Relaxed crystal structures

CaIn2Te4 (Cccm), relaxed in r2SCAN+rVV10:
{"group": "Cccm", "cell": {"a": 7.165, "b": 11.485, "c": 11.542}, "sites": [["Ca", "4a", 0, 0, 0.25], ["In", "8l", 0.0032, 0.27, 0], ["Te", "8k", 0.25, 0.25, 0.1885], ["Te", "8l", 0.2205, 0.9365, 0]]}

MgIn2Te4 (P-42m), relaxed in r2SCAN+rVV10:
{"group": "P-42m", "cell": {"a": 6.245, "c": 6.311}, "sites": [["Mg", "1a", 0, 0, 0], ["In", "2f", 0.5, 0, 0.5], ["Te", "4n", 0.2717, 0.2717, 0.2261]]}

CaIn2Te4 (R-3m), relaxed in r2SCAN+rVV10:
{"group": "R-3m", "cell": {"a": 4.475, "c": 44.01}, "sites": [["Ca", "3a", 0, 0, 0], ["In", "6c", 0, 0, 0.2336], ["Te", "6c", 0, 0, 0.2947], ["Te", "6c", 0, 0, 0.1286]]}

CaIn2Te4 (I-42m), relaxed in r2SCAN+rVV10:
{"group": "I-42m", "cell": {"a": 6.283, "c": 13.737}, "sites": [["Ca", "2a", 0, 0, 0], ["In", "4d", 0, 0.5, 0.25], ["Te", "8i", 0.2818, 0.2818, 0.1259]]}

BeIn2Te4 (I-42m), relaxed in r2SCAN+rVV10:
{"group": "I-42m", "cell": {"a": 6.192, "c": 11.777}, "sites": [["Be", "2a", 0, 0, 0], ["In", "4d", 0, 0.5, 0.25], ["Te", "8i", 0.2467, 0.2467, 0.1016]]}

MgIn2Te4 (Pmn21), relaxed in r2SCAN+rVV10:
{"group": "Pmn2_1", "cell": {"a": 8.821, "b": 7.665, "c": 7.277}, "sites": [["Mg", "2a", 0, 0.8326, 0], ["In", "4b", 0.2502, 0.3409, 0.0044], ["Te", "4b", 0.2256, 0.3129, 0.3883], ["Te", "2a", 0, 0.1708, 0.8443], ["Te", "2a", 0, 0.8583, 0.3862]]}
